Relaxed structures: amorphous Hf71Lu29 oxynitride with 50% N

A learned potential made each cell by melting and quenching, and DFT then relaxed it at 0 K.

A cell of the glass, with its volume free (Hf28Lu11N29O29), relaxed in r2SCAN+rVV10:
97
Lattice="10.9314 0 0 0 10.9314 0 0 0 10.9314" pbc="T T T"
Hf 8.708 7.483 0.042
N 10.625 3.589 0.149
N 8.134 5.258 0.157
O 2.175 9.366 0.267
Hf 1.013 5.217 0.449
N 10.22 9.103 0.49
Lu 3.598 7.711 0.64
N 8.287 1.177 0.755
N 5.194 3.401 0.798
Lu 0.954 0.095 1.216
Hf 6.391 1.717 1.337
Hf 9.533 2.694 1.684
N 6.069 6.022 1.717
O 0.675 6.674 1.908
O 3.262 6.021 2.065
N 8.689 7.379 2.12
Hf 3.774 3.957 2.221
Hf 8.049 5.412 2.208
O 1.667 4.034 2.376
Hf 10.551 8.333 2.356
O 4.153 8.577 2.601
N 7.458 3.167 2.656
N 10.748 1.459 2.864
O 9.814 4.405 2.869
O 6.205 0.608 3
N 1.17 9.686 2.997
N 3.411 2.077 3.229
Hf 4.93 6.696 3.194
O 9.452 9.753 3.648
Lu 1.496 5.781 3.737
Hf 1.397 2.474 3.782
N 4.694 4.726 4.002
Hf 2.771 8.974 4.013
Lu 8.209 0.763 4.144
Lu 7.883 8.255 4.1
Hf 4.692 0.891 4.223
Hf 6.628 3.737 4.472
O 7.874 5.458 4.474
O 10.643 6.636 4.563
Hf 0.177 10.548 4.708
N 3.004 7.113 4.828
Hf 9.727 4.472 4.978
N 5.965 7.326 4.954
N 0.817 3.962 5.102
N 7.068 10.135 5.184
O 1.475 1.104 5.349
O 5.506 2.198 5.446
N 8.394 2.831 5.431
N 3.848 10.21 5.366
N 1.019 9.013 5.695
Hf 4.342 5.862 5.891
O 9.525 0.281 5.99
Hf 5.559 9.082 5.952
N 8.623 7.909 6.082
O 6.102 4.801 6.398
Hf 10.564 7.403 6.48
Hf 7.676 6.198 6.653
O 3.02 4.821 6.914
N 9.586 5.467 6.909
Hf 2.545 8.427 6.994
Lu 2.87 0.741 7.09
Hf 8.441 9.751 7.097
Hf 1.222 3.778 7.215
Hf 8.949 1.967 7.335
N 4.336 7.323 7.471
Lu 5.848 2.993 7.554
N 6.483 9.254 7.749
O 1.292 7.158 7.794
N 10.569 2.71 8.089
O 10.013 8.822 8.138
O 4.79 1.152 8.264
N 2.413 2.495 8.295
O 7.768 3.277 8.382
N 2.453 9.943 8.355
N 8.279 0.372 8.568
O 7.25 6.43 8.671
Hf 5.719 7.766 8.902
O 0.984 4.726 9.021
Lu 3.127 5.489 9
O 4.946 4.075 9.12
Lu 9.492 4.642 9.216
Lu 6.261 10.793 9.317
Lu 0.677 8.339 9.671
Hf 0.9 2.392 9.817
Hf 3.332 10.542 10.133
Hf 4.006 2.479 10.191
O 4.771 6.444 10.231
O 10.336 6.552 10.185
O 4.803 9.092 10.167
O 10.828 0.662 10.311
O 7.621 9.073 10.333
O 2.068 6.778 10.416
Hf 9.065 10.706 10.434
Hf 6.1 5.018 10.8
N 5.1 0.827 10.901
N 2.391 1.293 10.909
O 2.693 4.095 10.857

A cell of the glass, with its volume free (Hf28Lu12N30O29), relaxed in r2SCAN+rVV10:
99
Lattice="11.0034 0 0 0 11.0034 0 0 0 11.0034" pbc="T T T"
N 8.76 3.555 0.076
Lu 9.543 7.72 0.187
N 6.253 1.267 0.289
N 5.017 7.286 0.412
N 7.87 9.319 0.498
Lu 1.246 9.983 0.502
O 3.686 4.895 0.7
O 2.141 8.055 0.745
N 9.206 0.807 0.815
N 0.057 6.155 0.804
Lu 3.925 0.872 0.873
N 7.746 6.243 1.082
N 0.356 3.32 1.272
Hf 5.723 5.256 1.434
O 1.852 0.719 1.534
Hf 7.752 2.225 1.517
Hf 9.859 4.659 1.614
Hf 6.691 8.084 1.574
Hf 1.959 4.647 1.693
O 10.552 9.042 1.662
Hf 3.658 7.857 2.025
Hf 8.988 10.292 2.158
O 6.002 3.465 2.338
O 5.088 9.32 2.423
Lu 0.544 7.375 2.772
N 7.538 0.642 2.94
Lu 0.672 1.812 2.873
N 2.455 6.299 2.866
O 4.343 0.86 2.993
N 5.173 6.544 3.014
N 8.541 3.163 3.237
N 2.247 3.495 3.424
O 2.003 9.103 3.381
N 10.555 5.364 3.526
N 7.655 8.649 3.474
Hf 5.937 10.847 3.72
N 10.101 10.832 4.029
Hf 6.378 3.289 4.332
Hf 3.726 5.762 4.482
Hf 6.522 7.103 4.52
Hf 8.708 1.29 4.647
O 1.64 0.905 4.734
Lu 3.547 2.013 4.751
O 10.609 2.736 4.816
Hf 1.027 4.435 4.801
Hf 9.096 4.487 4.754
O 10.601 8.248 4.753
N 7.19 5.218 4.873
Hf 1.025 9.978 4.852
O 4.608 4.02 5.044
N 5.744 1.477 5.068
Hf 8.729 9.091 5.267
O 7.414 10.632 5.525
N 1.995 6.055 5.694
N 4.847 6.94 5.785
O 8.022 2.935 5.874
O 10.438 5.155 6.237
N 7.663 7.589 6.225
Hf 0.355 7.109 6.313
O 1.707 8.622 6.296
Hf 0.417 1.721 6.491
O 9.487 0.998 6.588
N 1.704 3.369 6.615
Lu 5.78 0.313 7.013
O 3.757 1.492 6.987
Lu 6.344 5.453 7.027
Hf 3.503 7.973 6.996
N 1.037 10.923 7.177
O 9.568 9.022 7.318
N 4.303 9.706 7.625
Hf 8.559 2.393 7.828
Hf 0.602 4.532 7.973
Hf 3.264 3.207 8.077
O 4.846 4.356 8.138
O 7.83 4.322 8.213
O 0.297 6.587 8.214
Hf 7.83 8.059 8.176
N 10.561 2.841 8.341
N 6.841 1.479 8.531
Hf 10.66 10.319 8.507
Lu 2.842 0.155 8.581
O 6.204 6.861 8.684
N 3.373 7.317 8.92
O 6.871 9.685 8.885
O 9.252 0.62 9.15
N 2.251 4.718 9.221
O 8.843 6.845 9.379
N 3.775 2.016 9.723
Lu 4.871 8.78 9.684
Hf 5.727 2.571 9.812
Hf 4.254 5.638 9.787
O 0.896 0.357 9.857
O 0.069 8.809 9.881
Lu 1.396 6.951 9.99
Hf 7.873 5.138 10.125
Hf 7.649 0.072 10.258
Lu 10.583 2.086 10.548
N 5.985 4.546 10.498
O 3.474 10.209 10.582

A cell of the glass, with its volume free (Hf29Lu12N30O31), relaxed in r2SCAN+rVV10:
102
Lattice="11.0872 0 0 0 11.0872 0 0 0 11.0872" pbc="T T T"
Hf 2.319 5.625 0.05
O 10.075 10.169 0.129
N 1.11 7.401 0.287
N 7.342 10.925 0.267
O 4.317 1.651 0.364
O 8.601 5.311 0.74
N 0.237 4.405 1.013
N 7.122 3.077 1.069
O 1.447 1.852 1.221
N 3.695 6.818 1.235
N 4.111 9.668 1.156
Hf 5.03 3.333 1.349
Lu 10.431 6.5 1.305
N 6.608 7.517 1.286
Lu 8.365 9.038 1.314
Lu 11.001 0.404 1.485
Hf 9.426 3.51 1.495
O 3.091 4.237 1.484
Hf 2.324 8.483 1.611
Hf 7.223 1.173 1.899
Lu 3.287 0.507 2.019
O 9.198 1.582 2.089
N 1.44 10.227 2.242
Hf 7.14 5.586 2.328
Hf 5.309 8.718 2.501
Hf 1.49 3.257 2.72
O 5.431 1.782 2.768
O 9.876 8.058 2.775
O 6.879 10.005 2.849
N 5.381 4.673 2.977
Hf 3.512 5.798 3.068
N 8.653 4.313 3.174
O 10.005 10.708 3.264
O 1.648 5.12 3.503
N 1.811 7.796 3.567
N 3 2.131 3.813
N 11.059 2.664 3.931
Hf 0.256 9.309 3.87
N 4.593 7.394 3.991
N 4.268 10.258 4.027
O 7.555 1.229 4.098
N 7.373 6.537 4.096
Hf 9.575 1.305 4.27
Hf 5.043 3.173 4.562
Hf 6.209 10.902 4.669
Hf 8.454 4.709 5.082
O 3.911 4.831 5.093
Lu 0.825 6.231 5.118
Hf 3.248 8.57 5.074
Hf 3.211 0.677 5.196
Hf 8.511 7.81 5.244
Hf 5.659 6.149 5.262
O 1.778 10.051 5.407
O 9.794 6.17 5.471
N 10.229 8.895 5.632
N 5.14 1.332 5.712
N 6.502 4.2 5.714
N 7.353 9.685 5.886
N 10.397 0.746 6.041
Hf 0.4 2.776 6.051
O 9.403 3.326 6.234
O 1.232 4.545 6.35
O 2.024 1.536 6.624
N 2.227 7.327 6.567
O 4.477 9.073 6.727
N 7.34 6.959 6.823
Hf 9.129 10.506 6.955
Lu 0.678 8.774 7.112
O 4.707 6.419 7.188
Lu 2.936 5.052 7.53
Hf 6.423 8.681 7.541
Hf 6.109 1.671 7.642
O 4.435 3.516 7.841
Lu 6.153 4.931 7.821
N 8.093 0.922 8.028
Hf 0.852 0.698 8.091
N 0.043 2.506 8.178
Hf 9.093 2.885 8.286
Hf 3.5 8.072 8.283
O 10.789 7.506 8.543
O 8.05 9.162 8.594
N 10.511 10.337 8.56
N 4.917 0.641 8.762
N 6.944 3.184 8.814
Lu 8.763 6.935 8.866
O 1.929 9.171 8.941
O 9.03 4.781 9.038
N 5.224 8.54 9.405
Lu 3.645 2.239 9.476
O 3.387 6.436 9.534
O 6.816 6.15 9.608
O 1.829 1.133 9.738
O 2.241 4.132 9.669
Hf 8.812 0.255 9.934
Hf 0.043 8.74 10.061
Lu 0.595 2.881 10.373
Hf 7.381 4.263 10.437
N 9.481 2.164 10.458
Lu 5.3 10.509 10.492
Hf 5.305 6.966 10.791
O 9.442 7.721 10.863
O 5.372 4.758 11.002

A cell of the glass, with its volume free (Hf28Lu11N29O29), relaxed in r2SCAN+rVV10:
97
Lattice="10.9396 0 0 0 10.9396 0 0 0 10.9396" pbc="T T T"
N 9.403 5.997 0.003
O 3.559 8.339 0.086
N 7.168 9.726 0.113
N 6.654 1.665 0.345
Hf 8.348 2.64 0.442
Lu 3.116 3.345 0.358
N 9.586 0.789 0.521
Lu 10.918 4.403 0.626
N 3.923 5.334 0.616
O 1.003 2.367 0.665
Hf 10.553 7.614 0.68
Hf 7.587 6.069 0.929
Hf 2.671 9.956 0.916
O 0.926 6.037 1.529
Hf 5.217 0.84 1.552
O 1.23 8.585 1.615
Hf 8.325 10.3 1.648
Hf 10.707 1.505 2.23
N 9.375 3.173 2.19
N 9.351 8.506 2.209
N 3.859 2.205 2.45
O 1.263 10.928 2.435
N 3.909 10.398 2.458
N 6.758 0.06 2.935
O 7.886 5.821 2.918
Lu 2.392 6.618 2.908
O 5.711 8.13 3.125
Hf 0.06 9.327 3.25
O 9.643 0.139 3.317
O 1.057 2.366 3.531
Hf 2.702 0.881 3.667
Hf 8.653 4.193 3.813
Hf 5.226 9.815 3.992
N 6.553 3.43 4.148
Lu 7.502 7.612 4.052
Lu 4.356 3.504 4.195
N 1.105 7.84 4.196
Hf 7.23 1.441 4.499
N 2.623 5.022 4.454
N 10.431 4.907 4.596
O 3.4 10.305 4.906
Hf 1.076 3.637 5.08
O 5.596 0.755 5.289
N 9.273 8.187 5.272
O 0.533 10.448 5.304
Hf 10.786 6.729 5.415
N 2.647 2.035 5.622
O 8.457 3.079 5.652
O 3.923 7.44 5.711
O 6.225 9.094 5.735
O 7.023 6.447 5.786
Lu 2.279 8.817 5.849
N 8.135 0.467 6.143
Hf 9.622 10.027 6.135
O 10.807 2.434 6.369
O 4.576 4.227 6.415
Lu 6.746 4.384 6.377
Hf 3.014 5.803 6.385
Hf 1.17 0.956 6.753
N 1.325 6.964 6.885
O 1.849 4.232 7.135
Hf 6.113 10.662 7.088
Hf 8.333 7.385 7.233
Lu 5.368 7.541 7.325
Hf 8.98 1.975 7.356
N 9.555 5.812 7.48
Hf 3.496 2.876 7.606
O 1.966 10.108 7.56
N 4.744 1.209 7.838
N 9.595 8.909 7.798
N 10.354 0.478 8.132
O 7.315 3.1 8.116
O 6.654 5.778 8.253
N 4.687 9.45 8.266
Lu 0.58 5.543 8.382
O 2.008 1.732 8.519
N 7.061 8.551 8.543
O 7.357 0.545 8.616
N 3.859 6.328 8.679
Lu 0.521 9.112 8.838
Hf 3.426 10.907 8.887
Lu 8.476 4.823 9.139
Hf 5.989 1.987 9.382
Hf 8.42 9.866 9.356
N 4.437 3.368 9.478
N 9.733 3.042 9.708
Hf 5.332 5.242 9.886
O 0.884 7.269 9.852
Hf 0.056 1.352 9.961
O 1.601 4.66 10.161
Hf 5.571 8.876 10.204
O 1.545 10.629 10.218
Hf 2.756 6.52 10.404
O 10.002 9.159 10.467
N 4.308 0.103 10.726
O 6.159 7.004 10.844
N 7.101 4.394 10.885

A cell of the glass, with its volume free (Hf28Lu11N29O29), relaxed in r2SCAN+rVV10:
97
Lattice="10.8096 0 0 0 10.8096 0 0 0 10.8096" pbc="T T T"
N 7.193 5.954 0.046
O 5.321 10.092 0.019
N 1.491 1.254 0.252
O 9.681 7.06 0.683
Lu 5.297 7.796 0.848
N 9.286 0.252 0.882
Hf 6.093 4.169 0.928
O 1.81 6.213 0.936
Hf 7.123 10.757 0.885
O 4.541 5.687 0.984
O 9.766 3.431 1.12
O 7.329 2.344 1.241
N 7.447 8.756 1.3
N 0.978 9.556 1.446
Hf 0.826 2.836 1.469
O 4.422 3.101 1.52
Hf 2.294 8.024 1.577
O 3.344 0.158 1.94
Hf 8.066 6.545 1.928
Lu 9.713 9.155 2.23
O 5.966 0.169 2.568
Lu 3.091 4.99 2.562
N 7.393 4.726 2.681
O 4.074 8.324 2.657
Hf 4.409 1.589 2.786
N 1.028 4.336 2.824
Hf 8.796 3.273 2.983
O 6.364 7.198 2.996
Hf 1.52 0.169 3.123
N 10.644 1.716 3.216
N 9.607 7.146 3.315
Hf 6.324 9.205 3.472
O 2.094 6.914 3.599
N 2.6 2.127 3.724
O 4.639 4.282 3.871
Hf 0.238 5.926 3.993
N 8.154 9.712 4.098
O 7.886 1.959 4.185
N 0.059 9.896 4.156
Lu 6.142 5.672 4.477
Hf 0.761 2.964 4.617
Hf 9.368 0.522 4.745
N 9.796 4.213 4.667
O 5.164 1.605 4.783
Hf 3.233 8.129 4.832
N 2.789 10.246 4.753
Hf 9.141 8.19 5.122
O 5.3 9.279 5.192
Hf 3.757 3.189 5.323
O 2.174 4.441 5.278
O 4.541 6.757 5.481
N 7.631 6.819 5.778
O 0.148 1.469 5.998
Hf 6.949 2.283 5.999
N 10.682 6.578 5.978
Hf 4.25 0.133 6.055
Lu 1.063 10.139 6.163
Hf 9.008 5.436 6.357
O 5.366 3.711 6.475
N 8.455 1.06 6.633
N 2.005 8.106 6.604
O 3.126 1.772 6.721
N 9.847 9.345 6.676
N 8.006 3.757 7.123
Lu 1.872 5.537 7.085
Lu 5.736 7.883 7.052
O 5.762 1.235 7.328
Hf 9.733 2.535 7.514
O 0.528 3.754 7.487
N 4.338 9.624 7.665
Hf 10.649 7.722 7.908
Hf 8.709 10.33 8.153
Hf 4.818 2.871 8.398
O 3.184 4.109 8.416
N 9.113 6.311 8.446
N 7.085 9.079 8.39
O 4.31 6.856 8.465
Hf 2.911 8.397 8.526
Hf 5.719 10.662 8.913
O 10.221 1.181 9.007
N 1.347 6.664 8.965
Lu 1.849 2.367 9.084
Hf 7.721 4.774 9.07
O 1.818 10.122 9.133
O 9.29 3.618 9.449
N 9.909 9.088 9.368
N 3.976 1.338 9.481
N 7.447 0.751 9.667
N 6.056 3.736 9.709
Lu 3.189 5.67 10.033
Lu 8.225 7.816 9.964
Lu 0.034 5.591 10.435
Hf 0.153 10.481 10.523
Hf 8.789 1.984 10.638
O 1.498 3.932 10.577
N 3.333 8.382 10.687
Hf 3.173 10.718 10.73

A cell of the glass, with its volume free (Hf28Lu12N30O29), relaxed in r2SCAN+rVV10:
99
Lattice="11.0289 0 0 0 11.0289 0 0 0 11.0289" pbc="T T T"
Lu 6.983 9.239 0.027
O 8.534 10.895 0.162
Hf 10.372 9.828 0.289
Lu 5.004 5.79 0.45
O 5.731 1.994 0.587
Hf 1.348 3.637 0.554
Hf 10.256 6.721 0.599
O 6.321 7.418 0.946
N 3.601 9.126 0.874
N 3.469 4.165 0.956
Hf 2.291 7.514 1.012
O 9.19 8.411 1.171
Hf 7.869 4.491 1.293
Hf 2.432 10.677 1.551
N 0.78 5.825 1.716
N 0.296 10.933 1.728
Lu 7.458 0.84 1.755
N 8.739 2.806 1.983
O 8.994 5.967 2.147
Hf 4.767 2.903 2.182
Hf 10.617 1.811 2.359
N 6.192 4.521 2.389
Lu 5.073 8.375 2.414
N 6.62 9.937 2.382
N 3.56 1.056 2.518
N 3.626 6.664 2.492
N 1.192 3.154 2.586
Hf 2.495 4.959 2.802
O 1.827 9.005 2.779
Lu 8.103 8.097 3.008
O 6.238 1.874 3.371
Hf 10.671 5.713 3.59
N 8.942 0.771 3.705
O 6.372 7.115 3.895
Lu 5.157 0.091 3.977
Hf 8.058 2.744 4.018
N 3.837 3.856 4.005
N 10.248 7.716 3.996
Lu 0.187 10.066 3.954
Hf 5.485 5.296 4.24
O 0.591 1.171 4.283
Hf 2.423 2.09 4.293
Lu 2.644 7.743 4.39
N 9.645 4.145 4.506
N 1.527 5.789 4.529
O 4.381 9.084 4.48
O 7.964 9.011 5.102
O 6.835 4.184 5.194
O 3.507 0.651 5.329
Hf 8.363 0.071 5.631
O 1.588 9.231 5.553
N 4.392 6.366 5.827
Lu 6 8.304 5.802
O 6.266 10.814 5.83
Hf 2.666 4.872 5.934
Hf 9.649 8.135 5.86
O 8.511 2.154 6.03
N 1.915 3.036 5.999
Lu 10.858 2.559 6.144
N 10.141 10.173 6.083
Hf 8.561 4.669 6.219
O 8.381 6.638 6.343
Hf 2.988 10.194 6.576
O 10.292 4.412 7.212
O 1.714 0.328 7.622
N 4.576 9.261 7.569
N 2.386 5.767 7.779
Hf 0.268 9.772 7.793
O 7.918 10.943 7.833
Hf 4.429 6.779 7.899
O 6.427 7.304 7.872
N 10.444 7.734 7.85
Hf 5.952 10.961 7.949
O 7.82 4.788 8.131
O 10.633 2.04 8.261
N 2.065 8.811 8.33
Hf 8.374 6.929 8.535
N 5.473 1.833 8.585
N 4.888 5.015 8.918
Hf 1.156 7.101 8.886
Hf 6.498 3.652 9.089
Lu 8.988 0.909 9.339
Lu 10.018 3.94 9.271
Hf 2.98 4.645 9.411
Hf 1.121 1.308 9.454
N 10.79 10.652 9.519
O 8.292 8.486 9.625
O 8.24 2.814 9.844
Hf 3.599 9.256 9.782
N 2.65 2.661 9.862
N 5.372 10.435 9.937
O 0.875 5.104 10.068
Hf 4.433 1.338 10.249
O 9.204 5.82 10.184
N 3.3 6.993 10.19
O 2.642 0.042 10.459
O 6.678 4.708 10.757
N 0.573 8.087 10.906
N 11.01 2.307 10.999
